Relaxed surfaces of HfNi2Si (Pnma)

Miller indices refer to the conventional cell with roughly a = 6.7 Å, b = 6.3 Å, c = 5.0 Å. A slab's termination, or an adsorbate's site, needn't be the most stable one. Unless it was free, the lattice is the bulk crystal's, which may come from another functional.

A (221) slab (20 Hf, 40 Ni and 20 Si atoms), relaxed in r2SCAN:
80
Lattice="9.2835 0 0 4.2349 10.9795 0 0 0 24.9015" pbc="T T F"
Ni 10.45 8.515 7.787
Si 3.449 8.303 7.919
Hf 7.665 8.523 7.922
Si 2.571 0.097 7.97
Ni 7.834 2.752 8.12
Ni 7.534 5.29 8.058
Ni 3.558 4.275 8.205
Si 5.752 3.666 8.287
Hf 10.125 3.868 8.268
Si 9.409 6.485 8.406
Ni 9.107 10.622 8.412
Hf 11.83 10.831 8.49
Ni 0.831 1.321 8.646
Ni 5.241 9.527 8.563
Hf 5.079 6.268 8.921
Ni 11.687 6.556 8.936
Ni 6.117 1.844 9.621
Hf 3.452 2.019 9.664
Ni 7.76 7.135 10.041
Si 8.415 1.895 10.09
Ni 7.456 9.869 10.074
Si 2.63 4.615 10.203
Hf 10.125 8.451 10.236
Ni 3.566 8.744 10.22
Hf 7.575 4.454 10.426
Ni 4.945 4.179 10.514
Si 5.833 8.295 10.5
Si 5.122 0.032 10.63
Ni 10.011 5.791 10.645
Ni 10.32 3.026 10.687
Hf 5.091 10.892 10.905
Ni 7.443 0.077 11.091
Ni 6.081 6.367 11.701
Hf 3.398 6.55 11.898
Ni 3.502 0.704 12.122
Ni 3.237 3.402 12.112
Si 8.392 6.431 12.158
Hf 5.924 1.997 12.327
Ni 8.612 2.268 12.324
Si 11.904 9.127 12.266
Si 1.614 1.853 12.635
Ni 4.907 8.712 12.577
Hf 7.594 8.982 12.575
Si 5.127 4.549 12.744
Ni 10.282 7.577 12.79
Ni 10.016 10.276 12.78
Hf 10.121 4.429 13.004
Ni 7.438 4.613 13.2
Ni 6.075 10.902 13.81
Hf 8.427 0.088 13.997
Ni 3.199 7.953 14.214
Ni 3.508 5.189 14.256
Si 8.396 10.948 14.271
Si 7.685 2.684 14.402
Ni 8.573 6.8 14.388
Hf 5.944 6.526 14.475
Ni 9.952 2.235 14.682
Hf 3.394 2.528 14.666
Si 10.888 6.364 14.699
Ni 6.062 1.11 14.827
Si 5.103 9.084 14.811
Ni 5.759 3.844 14.861
Hf 10.066 8.96 15.237
Ni 7.402 9.135 15.28
Ni 1.831 4.424 15.965
Hf 8.439 4.712 15.981
Ni 8.277 1.453 16.339
Ni 12.687 9.659 16.255
Hf 1.689 0.149 16.412
Ni 4.411 0.358 16.49
Si 4.11 4.494 16.496
Hf 3.393 7.111 16.633
Si 7.766 7.313 16.615
Ni 9.961 6.705 16.696
Ni 5.985 5.689 16.843
Ni 5.685 8.228 16.781
Si 10.947 10.882 16.932
Hf 5.853 2.457 16.98
Si 10.069 2.677 16.983
Ni 3.068 2.465 17.114

A (110) slab (12 Hf, 24 Ni and 12 Si atoms), relaxed in r2SCAN:
48
Lattice="4.9792 0 0 0 9.2835 0 0 0 27.7067" pbc="T T F"
Si 3.233 6.571 7.514
Ni 4.521 8.382 7.696
Hf 3.241 1.763 8.105
Ni 2.914 4.344 8.057
Ni 0.71 3.1 8.271
Si 0.766 0.842 8.435
Hf 0.748 5.876 8.372
Ni 2.052 8.258 8.567
Si 4.269 4.113 9.824
Ni 2.972 6.026 9.871
Hf 4.268 8.458 10.159
Ni 4.547 1.826 10.307
Ni 2.022 0.684 10.428
Hf 1.8 3.419 10.607
Si 1.757 7.667 10.861
Ni 0.502 5.75 10.974
Ni 4.512 3.53 12.12
Si 3.248 1.62 12.171
Hf 3.227 5.942 12.52
Ni 2.966 8.613 12.585
Ni 0.506 7.446 12.766
Hf 0.741 0.831 12.915
Si 0.756 5.152 13.241
Ni 2.006 3.233 13.277
Ni 2.973 1.002 14.43
Si 4.224 8.367 14.466
Hf 4.238 3.404 14.791
Ni 4.473 6.072 14.94
Ni 2.013 4.905 15.122
Hf 1.752 7.576 15.187
Si 1.731 2.615 15.536
Ni 0.467 0.705 15.586
Ni 4.477 7.769 16.733
Si 3.222 5.852 16.846
Hf 3.179 0.816 17.1
Ni 2.957 3.551 17.279
Ni 0.432 2.409 17.399
Hf 0.711 5.06 17.548
Ni 2.007 7.492 17.836
Si 0.71 0.122 17.883
Ni 2.927 5.261 19.14
Si 4.214 3.393 19.272
Hf 4.231 7.643 19.335
Ni 4.269 1.135 19.436
Hf 1.738 2.472 19.601
Ni 2.066 9.174 19.65
Ni 0.458 5.137 20.01
Si 1.747 6.948 20.193

A (101) slab (12 Hf, 24 Ni and 12 Si atoms), relaxed in r2SCAN:
48
Lattice="6.2702 0 0 0 8.4653 0 0 0 26.2548" pbc="T T F"
Hf 4.703 6.726 7.747
Si 1.568 5.595 7.976
Ni 3.513 0.654 8.116
Ni 5.892 0.654 8.116
Hf 1.568 2.836 8.063
Si 4.703 2.571 8.646
Ni 3.465 4.494 8.851
Ni 5.941 4.494 8.851
Si 1.568 0.329 9.094
Ni 0.319 6.928 9.478
Ni 2.817 6.928 9.478
Ni 0.327 2.179 10.193
Ni 2.808 2.179 10.193
Hf 4.703 0.25 10.34
Si 4.703 5.885 10.257
Hf 1.568 4.904 10.711
Hf 4.703 3.501 11.484
Hf 1.568 8.289 11.815
Si 1.568 2.59 12.079
Ni 3.46 6.305 12.071
Ni 5.945 6.305 12.071
Ni 3.461 1.493 12.789
Ni 5.944 1.493 12.789
Si 4.703 8.052 12.978
Si 1.568 5.95 13.277
Ni 0.326 4.043 13.466
Ni 2.809 4.043 13.466
Si 4.703 2.947 14.176
Ni 0.325 7.697 14.184
Ni 2.81 7.697 14.184
Hf 4.703 5.713 14.44
Hf 1.568 2.035 14.771
Hf 4.703 0.633 15.543
Hf 1.568 5.287 15.915
Si 1.568 8.117 15.998
Ni 3.462 3.358 16.062
Ni 5.943 3.358 16.062
Ni 3.454 7.074 16.777
Ni 5.952 7.074 16.777
Si 4.703 5.207 17.161
Ni 0.33 1.043 17.404
Ni 2.806 1.043 17.404
Si 1.568 2.965 17.609
Ni 0.378 4.883 18.139
Ni 2.757 4.883 18.139
Hf 4.703 2.7 18.192
Si 4.703 8.406 18.278
Hf 1.568 7.275 18.507

A (201) slab (16 Hf, 32 Ni and 16 Si atoms), relaxed in r2SCAN:
64
Lattice="6.2702 0 0 0 12.0846 0 0 0 26.0167" pbc="T T F"
Ni 3.535 1.704 7.603
Ni 5.871 1.704 7.603
Hf 1.568 3.649 8.247
Si 1.568 0.983 8.252
Si 4.703 9.939 8.324
Ni 0.313 11.242 8.396
Ni 2.822 11.242 8.396
Hf 1.568 9.024 8.739
Si 4.703 3.242 8.769
Si 1.568 6.34 8.957
Hf 4.703 7.329 9.084
Ni 3.445 4.961 9.534
Ni 5.961 4.961 9.534
Hf 4.703 0.484 9.581
Ni 0.334 2.33 10.052
Ni 2.802 2.33 10.052
Ni 3.472 9.722 10.338
Ni 5.933 9.722 10.338
Hf 1.568 11.707 10.769
Ni 0.319 7.157 10.873
Ni 2.816 7.157 10.873
Si 4.703 5.852 11.294
Hf 1.568 4.804 11.393
Si 1.568 8.998 11.437
Hf 4.703 3.187 11.712
Si 4.703 11.083 11.834
Si 1.568 2.137 11.957
Ni 3.457 0.856 12.275
Ni 5.948 0.856 12.275
Hf 4.703 8.414 12.337
Ni 0.327 10.35 12.854
Ni 2.808 10.35 12.854
Ni 3.462 5.613 13.163
Ni 5.943 5.613 13.163
Ni 0.322 3.023 13.742
Ni 2.813 3.023 13.742
Hf 1.568 7.549 13.679
Si 4.703 1.741 14.059
Si 1.568 4.88 14.182
Hf 1.568 0.691 14.304
Si 4.703 6.965 14.58
Hf 4.703 11.159 14.623
Si 1.568 10.111 14.723
Ni 3.454 8.806 15.144
Ni 5.951 8.806 15.144
Hf 4.703 4.256 15.248
Ni 0.337 6.241 15.678
Ni 2.798 6.241 15.678
Ni 3.469 1.548 15.965
Ni 5.937 1.548 15.965
Hf 1.568 3.394 16.436
Ni 0.31 11.002 16.483
Ni 2.826 11.002 16.483
Hf 1.568 8.634 16.933
Si 4.703 9.623 17.06
Si 1.568 0.636 17.247
Hf 4.703 6.939 17.278
Ni 3.448 4.721 17.621
Ni 5.957 4.721 17.621
Si 1.568 6.024 17.692
Hf 4.703 0.23 17.769
Si 4.703 2.895 17.765
Ni 0.4 2.175 18.414
Ni 2.736 2.175 18.414

A (211) slab (16 Hf, 32 Ni and 16 Si atoms), relaxed in r2SCAN:
64
Lattice="8.0067 0 0 -1.8138 10.3772 0 0 0 25.3125" pbc="T T F"
Ni 1.474 1.028 7.689
Si 4.649 8.805 7.865
Si 0.879 3.14 8.19
Ni 0.481 5.368 8.528
Hf 2.905 6.841 8.505
Ni -1.292 9.212 8.605
Ni 6.589 3.675 8.654
Hf 3.752 2.035 8.846
Hf 7.203 1.044 8.914
Ni 2.927 9.818 9.033
Si 0.737 10.002 9.074
Hf 6.331 6.663 9.275
Ni 2.478 4.261 9.372
Ni 0.636 7.819 9.405
Si 4.733 4.506 9.598
Ni 1.474 1.787 10.13
Ni 4.697 8.582 10.157
Si 1.408 5.987 10.491
Ni 5.466 2.525 10.793
Hf -0.142 3.816 10.819
Ni 3.658 6.156 10.887
Si 5.686 0.256 10.956
Ni 3.45 0.692 11.082
Hf -0.96 9.435 11.273
Hf 2.329 8.44 11.413
Ni -0.372 6.756 11.647
Ni 7.454 1.353 11.835
Hf 3.246 3.626 11.828
Si 5.432 7.247 11.844
Ni 5.579 4.967 11.872
Si 1.711 1.453 12.369
Ni 4.637 9.307 12.635
Ni 1.556 5.587 12.677
Si 6.296 3.063 12.943
Ni 0.614 9.926 13.44
Hf 4.761 0.891 13.484
Ni 0.553 3.164 13.478
Si 0.761 7.647 13.469
Ni 6.565 8.138 13.665
Hf 3.864 6.454 13.899
Hf -0.854 5.458 14.04
Ni 4.557 3.825 14.231
Si 2.32 4.261 14.357
Ni 2.535 8.738 14.425
Hf 0.142 0.7 14.493
Ni 2.541 1.992 14.519
Si 4.785 8.906 14.822
Ni 6.533 2.73 15.182
Ni 1.495 6.312 15.156
Si 3.274 0.01 15.715
Ni 5.529 0.255 15.941
Ni 5.557 7.075 15.907
Hf -0.138 8.231 16.038
Si 5.456 4.892 16.239
Ni 3.266 5.076 16.28
Hf 0.803 3.472 16.399
Hf 4.255 2.481 16.467
Ni 1.418 0.841 16.658
Ni -0.522 5.682 16.708
Hf 3.288 8.052 16.808
Ni 5.712 9.526 16.784
Si 7.128 1.377 17.122
Si 1.544 6.089 17.447
Ni 6.532 3.489 17.623

A (031) slab (24 Hf, 48 Ni and 24 Si atoms), relaxed in r2SCAN:
96
Lattice="6.8461 0 0 0 16.2002 0 0 0 26.1833" pbc="T T F"
Si 2.87 5.026 7.682
Si 0.553 13.126 7.682
Ni 2.616 2.583 7.964
Ni 0.807 10.683 7.964
Ni 0.824 4.304 8.302
Hf 0.237 6.758 8.275
Ni 2.599 12.404 8.302
Hf 3.186 14.858 8.275
Ni 5.485 3.079 8.482
Ni 4.784 11.179 8.482
Hf 3.761 7.806 8.618
Hf 6.508 15.906 8.618
Si 4.229 1.206 8.814
Ni 4.834 5.504 8.782
Si 6.04 9.306 8.814
Ni 5.435 13.604 8.782
Si 0.691 2.179 9.265
Si 2.732 10.279 9.265
Ni 2.247 6.114 9.74
Ni 1.176 14.214 9.74
Ni 2.185 0.538 9.866
Ni 1.238 8.638 9.866
Hf 3.159 3.488 10.13
Hf 0.264 11.589 10.13
Ni 5.664 7.524 10.32
Ni 4.605 15.624 10.32
Hf 6.546 4.45 10.546
Hf 3.723 12.55 10.546
Ni 5.581 1.923 10.657
Ni 4.688 10.023 10.657
Si 4.206 5.886 10.984
Si 6.063 13.986 10.984
Si 0.77 6.807 11.329
Si 2.653 14.907 11.329
Ni 1.205 2.551 11.594
Ni 2.218 10.651 11.594
Hf 0.298 0.053 11.904
Hf 3.125 8.153 11.904
Ni 2.199 5.176 12.055
Ni 1.224 13.276 12.055
Hf 3.719 1.002 12.305
Ni 4.618 4.035 12.296
Hf 6.55 9.102 12.305
Ni 5.651 12.135 12.296
Ni 5.63 6.564 12.635
Ni 4.639 14.664 12.635
Si 6.061 2.385 12.897
Si 4.208 10.485 12.897
Si 2.638 3.288 13.286
Si 0.785 11.388 13.286
Ni 1.216 7.209 13.549
Ni 2.207 15.309 13.549
Ni 1.195 1.639 13.888
Hf 0.296 4.671 13.879
Ni 2.228 9.739 13.888
Hf 3.127 12.771 13.879
Ni 5.622 0.498 14.128
Ni 4.647 8.598 14.128
Hf 3.721 5.62 14.279
Hf 6.548 13.72 14.279
Ni 4.628 3.123 14.589
Ni 5.642 11.223 14.589
Si 6.076 6.966 14.854
Si 4.193 15.066 14.854
Si 2.64 7.888 15.199
Si 0.783 15.988 15.199
Ni 2.158 3.75 15.526
Ni 1.265 11.85 15.526
Hf 3.123 1.223 15.637
Hf 0.3 9.323 15.637
Ni 1.182 6.25 15.864
Ni 2.241 14.35 15.864
Hf 6.582 2.185 16.054
Hf 3.687 10.285 16.054
Ni 5.608 5.135 16.318
Ni 4.661 13.235 16.318
Ni 4.599 7.66 16.443
Ni 5.67 15.76 16.443
Si 4.114 3.495 16.919
Si 6.155 11.595 16.919
Ni 1.411 0.169 17.401
Si 0.806 4.467 17.369
Ni 2.012 8.27 17.401
Si 2.617 12.567 17.369
Hf 3.085 5.968 17.565
Hf 0.338 14.068 17.565
Ni 2.062 2.594 17.701
Ni 1.361 10.694 17.701
Ni 4.247 1.37 17.882
Hf 6.609 7.015 17.908
Ni 6.022 9.47 17.882
Hf 3.66 15.115 17.908
Ni 6.039 3.091 18.219
Ni 4.23 11.191 18.219
Si 6.293 0.648 18.501
Si 3.976 8.748 18.501

A (122) slab (24 Hf, 48 Ni and 24 Si atoms), relaxed in r2SCAN:
96
Lattice="8.0067 0 0 3.0964 14.2366 0 0 0 25.6538" pbc="T T F"
Hf 7.43 0.234 7.724
Si 8.863 8.192 7.733
Hf 8.017 3.717 7.826
Si 9.4 11.954 7.831
Ni 6.479 8.578 7.861
Ni 5.576 5.212 8.04
Ni 2.364 9.896 8.137
Ni 1.416 1.567 8.229
Si 4.766 10.091 8.239
Ni 1.488 6 8.268
Si 5.39 13.636 8.335
Ni 5.601 2.549 8.392
Ni 3.574 12.152 8.396
Hf 3.355 4.01 8.617
Ni 7.604 13.142 8.614
Hf 3.874 7.514 8.709
Ni 3.505 1.158 9.394
Hf 7.251 6.735 9.403
Hf 7.841 10.285 9.379
Si 5.702 0.65 9.655
Ni 5.562 11.769 9.754
Ni 7.509 2.078 9.875
Si 6.279 4.118 9.871
Ni 9.54 8.112 9.958
Ni 9.604 12.724 10.062
Si 1.801 2.484 10.238
Ni 8.521 4.499 10.235
Si 2.312 5.941 10.345
Ni 5.46 9.097 10.253
Ni 4.526 5.471 10.478
Hf 3.234 10.58 10.489
Hf 3.907 14.09 10.659
Hf 7.245 13.301 11.218
Hf 4.718 2.555 11.423
Ni 3.472 7.7 11.422
Si 5.719 7.214 11.542
Ni 2.476 4.132 11.719
Ni 7.464 8.677 11.672
Si 6.343 10.727 11.673
Ni 6.407 0.491 11.862
Ni 6.478 5.023 11.939
Si 9.699 9.006 12.027
Ni 8.589 11.08 11.971
Ni 2.366 1.463 12.206
Ni 4.574 12.048 12.301
Si 10.313 12.552 12.256
Hf 8.124 2.918 12.384
Hf 8.766 6.435 12.495
Hf 4.151 5.665 13.159
Hf 4.793 9.183 13.27
Ni 0.336 0.052 13.353
Ni 2.544 10.637 13.448
Si 5.701 13.785 13.398
Si 3.218 3.095 13.627
Ni 4.328 1.02 13.683
Ni 6.439 7.077 13.715
Ni 6.51 11.61 13.792
Ni 2.434 7.969 13.935
Si 6.574 1.374 13.981
Ni 5.453 3.424 13.981
Si 7.198 4.886 14.111
Ni 1.438 4.401 14.231
Hf 8.199 9.546 14.231
Hf 8.769 13.036 14.436
Hf 4.099 12.247 14.995
Hf 1.676 1.521 15.165
Ni 8.391 6.63 15.176
Si 2.598 6.159 15.309
Ni 7.457 3.004 15.401
Ni 4.396 7.602 15.419
Si 3.11 9.617 15.416
Ni 6.409 13.613 15.592
Ni 3.377 3.989 15.696
Si 6.638 7.982 15.783
Ni 5.408 10.023 15.779
Ni 7.355 0.332 15.899
Si 7.215 11.451 15.999
Hf 5.076 1.815 16.275
Hf 5.666 5.366 16.251
Ni 9.412 10.943 16.259
Hf 1.036 4.587 16.945
Hf 9.562 8.091 17.037
Ni 8.41 13.195 17.04
Ni 7.316 9.551 17.262
Si 10.624 12.702 17.319
Ni 4.433 14.185 17.258
Si 8.151 2.009 17.415
Ni 3.423 6.1 17.386
Ni 3.495 10.534 17.425
Ni 2.547 2.205 17.516
Ni 7.341 6.889 17.614
Si 3.517 0.146 17.823
Ni 6.438 3.523 17.793
Hf 4.899 8.383 17.828
Si 4.054 3.909 17.921
Hf 5.487 11.867 17.929

A (212) slab (24 Hf, 48 Ni and 24 Si atoms), relaxed in r2SCAN:
96
Lattice="8.4653 0 0 -2.9287 13.171 0 0 0 26.9178" pbc="T T F"
Ni 0.721 11.364 7.592
Ni 7.189 0.831 7.885
Si 2.514 12.614 7.873
Hf 2.818 9.65 8.136
Si 5.536 9.509 8.18
Ni 4.506 11.59 8.544
Ni 5.121 1.742 8.79
Hf 6.698 6.389 8.823
Si 0.576 0.183 8.894
Hf -0.537 3.047 8.906
Ni 0.626 7.666 8.85
Si 0.283 9.843 9.101
Ni -1.553 11.208 9.141
Hf 3.259 -0.001 9.451
Ni 0.614 5.319 9.49
Ni 4.44 7.955 9.504
Si 2.52 6.677 9.692
Hf 2.783 3.562 9.946
Si 5.533 3.674 9.878
Ni -1.561 8.773 9.883
Ni 2.178 11.342 9.907
Ni 4.445 5.641 10.29
Hf 6.579 0.373 10.408
Ni 2.153 8.971 10.544
Ni 0.852 1.761 10.575
Hf 4.874 10.27 10.744
Ni 6.964 5.167 11.038
Si 5.875 7.209 11.213
Ni -2.205 12.58 11.245
Ni 4.439 1.993 11.271
Si 0.42 3.911 11.287
Hf 0.226 7.215 11.332
Ni 6.949 2.78 11.694
Ni 2.171 5.391 11.743
Hf -0.19 10.679 11.691
Si 2.556 0.83 11.883
Si 2.561 10.684 12.032
Ni 1.526 12.755 12.055
Hf 3.487 7.582 12.367
Ni 2.216 3.031 12.493
Hf 4.908 4.328 12.567
Ni 6.326 8.939 12.572
Ni 4.027 12.35 12.885
Si 5.854 1.202 12.976
Hf 0.171 1.256 13.148
Si 5.97 11.175 13.069
Ni 1.434 9.14 13.248
Ni 6.295 6.557 13.321
Ni -0.759 12.584 13.597
Ni 4.103 10.001 13.67
Hf -0.171 4.714 13.77
Si -0.434 7.966 13.849
Si 2.612 4.768 13.942
Ni 1.509 6.791 14.032
Ni -0.789 10.201 14.346
Hf 3.557 1.642 14.35
Ni 6.249 2.939 14.425
Hf 2.05 11.559 14.551
Ni 4.011 6.386 14.863
Si 2.976 8.457 14.885
Si 5.909 5.14 15.035
Ni 6.294 0.578 15.175
Ni 1.516 3.19 15.224
Hf 5.727 8.462 15.227
Si -0.42 2.059 15.631
Ni 4.027 3.977 15.647
Hf 5.311 11.926 15.586
Ni -0.724 6.561 15.673
Si -0.339 11.932 15.705
Ni 1.501 0.803 15.88
Hf 0.663 8.871 16.174
Ni -0.852 4.209 16.343
Ni 3.384 10.17 16.374
Hf 1.886 5.597 16.51
Ni 4.02 0.329 16.627
Si 2.933 2.296 17.04
Hf 5.682 2.408 16.972
Ni 3.359 7.798 17.011
Ni -1.367 10.368 17.035
Si 3.017 12.464 17.226
Ni 7.851 0.651 17.428
Ni 1.096 11.186 17.413
Hf 5.206 5.971 17.467
Ni -1.376 7.933 17.777
Si 5.254 9.298 17.817
Hf 0.537 2.923 18.012
Si -0.576 5.787 18.024
Ni 3.344 4.228 18.127
Ni 4.911 11.475 18.068
Hf -1.161 12.752 18.095
Ni 1.03 7.551 18.374
Si 0.001 9.632 18.738
Hf 2.718 9.491 18.782
Ni 1.276 5.139 19.033
Si 3.023 6.527 19.045
Ni 4.815 7.777 19.325

A (011) slab (12 Hf, 24 Ni and 12 Si atoms), relaxed in r2SCAN with the first 16 atoms held:
48
Lattice="6.8461 0 0 0 8.0067 0 0 0 25.714" pbc="T T F"
Si 4.184 1.697 11.399
Si 6.085 5.7 11.399
Ni 5.63 3.448 11.604
Ni 4.639 7.451 11.604
Ni 2.207 0.556 11.962
Ni 1.216 4.559 11.962
Si 0.761 2.307 12.167
Si 2.662 6.31 12.167
Ni 5.63 1.5 13.151
Ni 4.639 5.503 13.151
Hf 3.113 3.233 13.334
Hf 0.31 7.237 13.334
Hf 6.536 3.866 14.131
Hf 3.733 7.87 14.131
Ni 1.216 1.597 14.315
Ni 2.207 5.6 14.315
Si 5.912 2.584 7.461
Si 4.357 6.587 7.461
Ni 5.652 0.404 7.816
Ni 4.617 4.407 7.816
Ni 0.992 1.641 8.193
Si 2.62 3.245 8.229
Ni 2.431 5.645 8.193
Si 0.803 7.248 8.229
Hf 3.174 0.2 9.312
Ni 4.6 2.469 9.311
Hf 0.249 4.203 9.312
Ni 5.669 6.473 9.311
Hf 6.559 0.774 10.261
Hf 3.71 4.777 10.261
Ni 2.191 2.514 10.402
Ni 1.232 6.518 10.402
Si 6.09 0.808 15.331
Si 4.179 4.811 15.331
Ni 4.635 2.552 15.509
Ni 5.634 6.555 15.509
Ni 2.193 3.624 15.813
Ni 1.23 7.627 15.813
Si 2.655 1.399 16.067
Si 0.768 5.403 16.067
Ni 4.618 0.619 17.087
Ni 5.651 4.623 17.087
Hf 0.286 2.434 17.243
Hf 3.137 6.437 17.243
Hf 3.688 3.137 17.895
Hf 6.581 7.14 17.895
Ni 2.081 0.664 18.093
Ni 1.342 4.667 18.093

A (102) slab (20 Hf, 40 Ni and 20 Si atoms), relaxed in r2SCAN:
80
Lattice="6.2702 0 0 0 14.5694 0 0 0 26.2971" pbc="T T F"
Si 1.568 10.911 7.623
Si 1.568 14.551 7.724
Hf 1.568 4.514 8.036
Hf 1.568 8.277 8.227
Ni 0.321 1.856 8.307
Ni 2.814 1.856 8.307
Ni 0.379 12.717 8.549
Ni 2.756 12.717 8.549
Ni 3.439 10.11 8.693
Ni 5.966 10.11 8.693
Hf 4.703 0.161 8.823
Ni 3.456 6.172 8.828
Ni 5.949 6.172 8.828
Si 4.703 8.183 8.868
Hf 4.703 3.641 9.006
Si 4.703 11.954 9.289
Si 1.568 2.757 9.934
Si 1.568 6.301 10.09
Hf 1.568 11.05 10.31
Hf 1.568 0.007 10.418
Ni 0.317 8.265 10.489
Ni 2.818 8.265 10.489
Ni 0.32 4.537 10.808
Ni 2.815 4.537 10.808
Ni 3.476 1.929 10.859
Ni 5.929 1.929 10.859
Ni 3.472 12.733 11.128
Ni 5.933 12.733 11.128
Hf 4.703 6.447 11.164
Hf 4.703 9.987 11.308
Si 4.703 0.119 11.51
Si 4.703 3.706 11.771
Si 1.568 9.167 12.216
Si 1.568 12.763 12.453
Hf 1.568 2.895 12.609
Ni 0.321 0.131 12.84
Ni 2.814 0.131 12.84
Hf 1.568 6.46 12.775
Ni 0.329 10.954 13.112
Ni 2.806 10.954 13.112
Ni 3.465 8.348 13.185
Ni 5.941 8.348 13.185
Ni 3.457 4.601 13.457
Ni 5.949 4.601 13.457
Hf 4.703 12.841 13.522
Hf 4.703 1.838 13.688
Si 4.703 6.539 13.844
Si 4.703 10.134 14.081
Si 1.568 1.027 14.527
Si 1.568 4.614 14.787
Hf 1.568 9.315 14.989
Hf 1.568 12.855 15.133
Ni 0.337 6.569 15.17
Ni 2.798 6.569 15.17
Ni 0.341 2.803 15.438
Ni 2.794 2.803 15.438
Ni 3.455 0.196 15.489
Ni 5.95 0.196 15.489
Ni 3.452 11.037 15.808
Ni 5.953 11.037 15.808
Hf 4.703 4.725 15.879
Hf 4.703 8.252 15.987
Si 4.703 13 16.207
Si 4.703 1.975 16.363
Si 1.568 7.348 17.008
Hf 1.568 1.091 17.291
Si 1.568 11.118 17.429
Hf 1.568 4.571 17.474
Ni 0.321 13.13 17.47
Ni 2.814 13.13 17.47
Ni 0.304 9.191 17.604
Ni 2.831 9.191 17.604
Ni 3.514 6.585 17.748
Ni 5.891 6.585 17.748
Ni 3.456 2.877 17.99
Ni 5.949 2.877 17.99
Hf 4.703 11.025 18.07
Hf 4.703 0.219 18.261
Si 4.703 4.75 18.573
Si 4.703 8.391 18.675

A (131) slab (24 Hf, 48 Ni and 24 Si atoms), relaxed in r2SCAN:
96
Lattice="8.4653 0 0 -0.3208 13.6107 0 0 0 25.5832" pbc="T T F"
Si 8.231 4.516 7.703
Ni 6.984 1.41 7.828
Hf 7.498 11.573 7.786
Ni 1.163 2.508 8.049
Si 3.191 6.412 7.997
Ni 3.242 8.723 8.027
Si 5.233 13.118 8.005
Ni 1.221 10.163 8.156
Hf 2.476 12.491 8.244
Si 0.437 0.388 8.45
Ni 6.268 3.78 8.372
Hf 5.9 6.381 8.372
Ni 7.063 9.164 8.353
Ni 4.845 10.879 8.432
Ni 1.663 4.915 8.716
Hf 0.749 7.484 8.821
Hf 4.932 1.759 9.446
Si 5.126 8.776 9.406
Ni 4.047 4.833 9.479
Si 2.543 3.047 9.846
Ni 0.437 12.136 9.824
Ni 6.999 0.088 9.895
Ni 7.73 5.502 9.891
Ni 2.188 0.797 10.027
Hf 8.199 2.697 9.979
Si -0.021 9.876 10.04
Ni 3.387 7.392 10.129
Ni 4.126 12.849 10.135
Hf 2.808 10.016 10.21
Ni 7.06 8.019 10.5
Si 5.922 4.102 10.558
Hf 6.131 11.091 10.697
Hf 1.997 5.341 11.255
Si 2.201 12.428 11.295
Ni 1.102 8.344 11.357
Ni 6.262 2.095 11.666
Ni 4.014 3.645 11.692
Hf 5.363 6.419 11.75
Ni 4.798 9.046 11.718
Si 8.155 6.56 11.89
Si 5.546 13.477 11.913
Hf 0.186 0.022 11.983
Ni 1.503 2.763 11.95
Ni 0.443 10.966 12.012
Ni 7.677 4.348 12.097
Ni 4.087 11.691 12.35
Si 3.011 7.67 12.4
Hf 3.54 1.087 12.517
Hf 7.533 8.95 13.066
Si 8.062 2.367 13.183
Ni 6.665 11.957 13.234
Ni 3.396 5.688 13.486
Ni 1.105 7.274 13.633
Hf 2.422 10.015 13.6
Ni 1.844 12.682 13.571
Si 2.918 3.477 13.693
Si 5.206 10.171 13.67
Hf 5.711 3.618 13.833
Ni 6.275 0.99 13.865
Ni 7.059 6.392 13.891
Ni 4.811 7.942 13.917
Ni 1.506 1.692 14.227
Hf 0.611 4.696 14.328
Si 0.086 11.219 14.289
Hf 4.622 12.556 14.887
Si 5.151 5.934 15.025
Ni 4.013 2.018 15.083
Hf 8.266 0.02 15.373
Ni 6.626 10.799 15.448
Si 2.629 0.161 15.544
Ni 7.687 2.644 15.455
Hf 2.874 7.34 15.604
Ni 0.42 9.24 15.557
Ni 3.343 4.535 15.692
Si 0.065 6.989 15.738
Ni 4.074 9.949 15.688
Ni 1.85 11.512 15.759
Ni 7.026 5.204 16.104
Hf 6.141 8.277 16.138
Si 5.948 1.261 16.177
Hf 1.859 2.552 16.762
Ni 0.945 5.122 16.867
Si 2.171 9.648 17.133
Ni 4.01 0.873 17.23
Hf 5.174 3.655 17.211
Ni 4.806 6.257 17.211
Ni 5.908 12.769 17.152
Hf -0.189 11.156 17.339
Ni 1.066 13.484 17.427
Ni 1.445 7.529 17.534
Ni 7.831 1.314 17.557
Si 7.882 3.625 17.586
Si 5.52 10.529 17.578
Ni 4.089 8.626 17.755
Hf 3.254 12.074 17.797
Si 2.842 5.521 17.88
